Relaxed structures from a DFT study of one He atom in amorphous HfAl2O5

They can include metastable forms, forms that only their symmetry keeps from distorting, and reference structures, such as a clean host or a free molecule. Many lattices were held, and may come from another functional. Learned potentials proposed many of the starting structures, and made any amorphous part.

A cell of the film with one added He (28 Al, 1 He, 14 Hf and 70 O atoms), relaxed in r2SCAN+rVV10:
113
Lattice="10.6188 0.1594 -0.0036 0.1585 11.3097 0.2299 -0.0048 0.2298 10.8991" pbc="T T T"
Al 8.961 1.442 0.62
O 8.174 5.785 0.582
O 4.132 7.58 0.553
O 5.182 1.694 0.689
O 2.619 3.333 0.682
O 6.876 8.372 0.803
O 1.624 6.009 0.917
Al 2.273 7.648 0.852
O 0.821 8.78 0.907
O 4.944 4.934 0.991
Al 7.955 9.849 1.032
O 1.752 0.117 1.142
Al 4.324 3.196 1.151
Hf 5.115 9.124 1.516
Al 0.37 10.289 1.715
O 6.493 10.645 1.791
O 10.243 1.652 1.873
Al 6.183 1.033 2.022
O 7.772 1.742 1.977
O 10.571 4.485 2.122
O 9.289 9.917 2.241
Hf 1.32 2.825 2.347
Hf 8.791 5.408 2.335
O 2.516 7.521 2.632
O 4.972 3.371 2.83
Al 5.29 5.087 2.771
O 2.958 1.666 2.942
O 9.834 7.027 2.915
O 3.999 10.355 2.886
O 6.888 5.749 3.028
Hf 1.17 5.879 3.095
Al 2.526 11.272 3.124
O 2.314 4.288 3.221
O 1.058 10.214 3.358
O 5.15 8.288 3.452
Hf 9.131 1.92 3.625
Al 9.316 8.656 3.552
O 5.53 1.017 3.668
O 8.543 3.845 3.773
Al 4.251 2.257 3.978
O 0.555 2.112 4.115
O 4.637 5.969 4.136
Al 3.458 7.303 4.103
O 7.696 8.44 4.059
O 8.142 0.361 4.412
Al 4.59 9.728 4.419
Hf 6.512 7.047 4.593
O 2.002 6.584 4.81
Al 6.502 0.365 4.965
O 10.217 8.918 5.029
O 0.144 5.022 5.08
O 2.429 11.267 5.063
O 3.482 8.691 5.242
Al 0.99 9.963 5.153
Al 1.113 1.179 5.49
O 4.377 2.593 5.641
O 5.768 10.227 5.611
O 9.144 2.303 5.742
Hf 9.099 4.327 5.706
O 7.829 5.962 5.764
O 10.625 11.428 5.969
Al 8.771 0.584 6.303
Al 1.331 5.867 6.259
O 6.776 1.23 6.447
O 5.887 7.501 6.528
O 1.354 9.1 6.72
O 8.326 10.135 6.824
Al 2.987 8.506 6.924
O 1.635 1.904 6.977
O 7.348 3.891 7.073
Hf 9.923 8.751 7.071
Hf 5.587 2.711 7.172
O 2.123 4.481 7.226
O 2.804 6.824 7.21
O 10.587 6.753 7.268
Hf 6.503 9.33 7.402
O 10.049 3.948 7.619
O 5.051 4.771 7.631
Hf 6.818 5.934 7.633
Al 3.448 5.419 7.938
O 4.167 9.288 8.014
O 9.001 0.975 8.14
Al 1.088 3.365 8.145
O 7.952 7.952 8.056
Al 2.628 1.184 8.216
O 4.352 1.392 8.364
Hf 8.482 2.894 8.597
O 10.381 9.832 8.728
Al 10.132 5.825 8.765
O 8.377 5.509 8.864
O 6.577 2.32 9.037
O 6.606 10.469 9.012
O 1.661 2.172 9.411
O 2.309 11.072 9.353
O 0.805 4.672 9.479
O 6.063 6.768 9.511
Al 3.36 9.648 9.552
Al 9.232 10.963 9.608
O 3.416 5.579 9.715
Hf 5.733 0.654 9.846
He 4.534 3.478 9.786
O 10.07 7.261 9.827
O 2.137 8.408 9.925
Al 0.274 8.635 10.126
Hf 7.986 7.469 10.194
Al 1.322 0.73 10.397
O 9.108 2.967 10.393
Al 4.747 6.376 10.602
O 8.931 9.383 10.571
O 7.822 0.406 10.652
Al 2.009 4.997 10.682
O 4.485 10.425 10.736
O 10.421 11.64 10.907

A cell of the film with one added He (28 Al, 1 He, 14 Hf and 70 O atoms), relaxed in r2SCAN+rVV10:
113
Lattice="10.6188 0.1594 -0.0036 0.1585 11.3097 0.2299 -0.0048 0.2298 10.8991" pbc="T T T"
O 4.135 7.575 0.533
Al 8.96 1.443 0.625
O 8.18 5.789 0.584
O 5.186 1.708 0.685
O 2.626 3.318 0.679
Al 2.277 7.638 0.844
O 6.875 8.376 0.795
O 1.639 5.996 0.907
O 0.82 8.768 0.902
O 4.957 4.938 0.995
Al 7.95 9.856 1.025
O 1.75 0.108 1.144
Al 4.332 3.208 1.138
Hf 5.113 9.124 1.501
Al 0.366 10.276 1.708
O 6.487 10.65 1.789
O 10.242 1.646 1.88
Al 6.178 1.037 2.027
O 7.769 1.742 1.98
O 10.579 4.483 2.119
O 9.284 9.914 2.232
Hf 8.8 5.407 2.334
Hf 1.322 2.814 2.351
O 2.527 7.51 2.624
O 4.968 3.369 2.826
Al 5.297 5.082 2.775
O 2.952 1.657 2.949
O 9.845 7.026 2.913
O 3.999 10.345 2.888
O 6.895 5.741 3.029
Hf 1.179 5.873 3.092
Al 2.519 11.257 3.127
O 2.32 4.28 3.221
O 1.053 10.18 3.345
O 5.158 8.271 3.433
Al 9.318 8.654 3.546
Hf 9.126 1.919 3.628
O 5.521 1.02 3.672
O 8.547 3.845 3.771
Al 4.242 2.264 3.981
O 7.698 8.435 4.047
O 0.544 2.125 4.123
O 4.644 5.963 4.14
Al 3.466 7.298 4.099
O 8.131 0.366 4.422
Al 4.62 9.704 4.401
Hf 6.521 7.041 4.591
O 2.008 6.585 4.808
Al 6.492 0.377 4.973
O 10.206 8.92 5.031
O 2.383 11.27 5.034
O 0.149 5.024 5.076
Al 0.979 9.966 5.145
O 3.507 8.686 5.244
Al 1.095 1.182 5.495
O 4.383 2.597 5.647
O 5.789 10.214 5.597
O 9.137 2.303 5.746
Hf 9.103 4.328 5.703
O 7.842 5.966 5.763
O 10.611 11.426 5.975
Al 8.761 0.588 6.313
Al 1.334 5.866 6.256
O 6.755 1.231 6.463
O 5.896 7.499 6.523
O 1.364 9.098 6.706
O 8.329 10.139 6.839
He 3.931 11.408 6.808
Al 2.993 8.491 6.922
O 1.638 1.901 6.979
O 7.353 3.899 7.074
Hf 9.929 8.758 7.071
Hf 5.583 2.738 7.191
O 2.124 4.471 7.216
O 2.8 6.811 7.219
O 10.591 6.758 7.264
Hf 6.506 9.33 7.405
O 10.05 3.954 7.614
O 5.06 4.784 7.622
Hf 6.827 5.941 7.632
Al 3.45 5.401 7.936
O 4.177 9.25 8.025
O 8.998 0.987 8.146
Al 1.081 3.369 8.14
O 7.954 7.954 8.06
Al 2.626 1.22 8.244
O 4.334 1.509 8.449
Hf 8.488 2.91 8.608
O 10.394 9.842 8.727
Al 10.139 5.835 8.762
O 8.386 5.51 8.867
O 6.568 10.505 8.991
O 6.585 2.355 9.055
O 1.617 2.174 9.419
O 2.331 11.083 9.353
O 0.814 4.683 9.469
O 6.072 6.765 9.508
Al 3.369 9.645 9.551
Al 9.237 10.97 9.606
O 3.448 5.517 9.716
O 10.074 7.268 9.824
Hf 5.729 0.69 9.853
O 2.139 8.409 9.918
Al 0.281 8.638 10.118
Hf 7.99 7.47 10.195
Al 1.319 0.723 10.4
O 9.119 2.971 10.404
O 7.82 0.413 10.65
Al 4.758 6.363 10.595
O 8.922 9.391 10.558
Al 2.019 4.977 10.678
O 4.487 10.431 10.736
O 10.42 11.633 10.91

A cell of the film with one added He (28 Al, 1 He, 14 Hf and 70 O atoms), relaxed in r2SCAN+rVV10:
113
Lattice="10.6188 0.1594 -0.0036 0.1585 11.3097 0.2299 -0.0048 0.2298 10.8991" pbc="T T T"
Al 8.99 1.431 0.628
O 8.143 5.755 0.606
O 4.14 7.548 0.578
O 5.182 1.738 0.691
O 2.617 3.309 0.704
O 6.883 8.344 0.836
O 1.644 5.998 0.937
Al 2.281 7.638 0.87
O 0.815 8.753 0.919
O 4.957 4.925 1.028
Al 7.957 9.829 1.002
O 1.762 0.098 1.15
Al 4.32 3.21 1.167
Hf 5.103 9.099 1.518
O 6.44 10.69 1.577
Al 0.362 10.274 1.709
O 10.24 1.606 1.919
Al 6.208 1.026 1.98
O 7.788 1.738 1.972
O 10.561 4.481 2.119
O 9.263 9.915 2.246
Hf 8.783 5.39 2.349
Hf 1.289 2.815 2.367
O 2.521 7.53 2.648
Al 5.289 5.084 2.802
O 4.933 3.373 2.881
O 9.827 7.016 2.914
O 3.972 10.31 2.887
O 2.908 1.645 2.974
O 6.892 5.721 3.071
Hf 1.17 5.884 3.109
Al 2.507 11.236 3.129
O 2.294 4.291 3.21
O 1.042 10.177 3.348
O 5.472 0.888 3.539
O 5.212 8.329 3.472
Al 9.315 8.642 3.551
Hf 9.105 1.893 3.682
O 8.552 3.822 3.806
Al 4.271 2.145 3.927
O 4.64 6.011 4.132
Al 3.458 7.337 4.119
O 7.71 8.44 4.098
O 0.526 2.165 4.152
Al 4.651 9.774 4.434
O 7.909 0.533 4.525
Hf 6.521 7.051 4.612
O 2.016 6.587 4.83
O 10.216 8.889 5.031
Al 6.233 0.688 5.147
O 0.15 5.033 5.102
Al 0.96 9.962 5.141
O 2.374 11.27 5.063
O 3.525 8.718 5.247
He 3.491 4.188 5.301
Al 1.063 1.181 5.498
O 4.802 2.115 5.579
Hf 9.112 4.33 5.737
O 5.71 10.375 5.703
O 9.162 2.32 5.83
O 7.824 5.945 5.791
O 10.54 11.442 5.869
Al 8.688 0.571 6.315
Al 1.33 5.882 6.282
O 5.896 7.526 6.535
O 6.886 1.206 6.716
O 1.351 9.114 6.704
O 8.349 10.107 6.847
Al 2.988 8.52 6.914
O 1.67 1.901 6.966
Hf 9.916 8.733 7.077
O 7.36 3.893 7.15
O 2.811 6.833 7.235
Hf 5.635 2.707 7.341
O 2.114 4.488 7.257
O 10.591 6.745 7.299
Hf 6.503 9.368 7.398
O 5.027 4.742 7.6
O 10.05 3.976 7.672
Hf 6.826 5.95 7.657
Al 3.443 5.42 7.969
O 4.153 9.292 8.017
O 7.943 7.947 8.069
O 9.1 0.915 8.154
Al 2.634 1.178 8.235
Al 1.09 3.369 8.181
O 4.347 1.425 8.456
Hf 8.521 2.795 8.578
O 10.417 9.779 8.743
Al 10.132 5.795 8.79
O 8.369 5.556 8.895
O 6.597 2.323 9.136
O 6.58 10.436 9.055
O 2.299 11.059 9.348
O 1.648 2.155 9.417
O 0.822 4.666 9.511
O 6.052 6.745 9.521
Al 3.347 9.636 9.547
Al 9.29 10.926 9.621
O 3.453 5.508 9.746
Hf 5.752 0.602 9.937
O 10.079 7.219 9.873
O 2.151 8.379 9.945
Al 0.293 8.586 10.139
Hf 7.994 7.439 10.202
Al 1.338 0.712 10.409
O 9.177 2.924 10.365
O 7.88 0.402 10.628
Al 4.762 6.348 10.628
O 8.934 9.355 10.566
Al 2.02 4.975 10.713
O 4.449 10.397 10.744
O 10.451 11.602 10.93
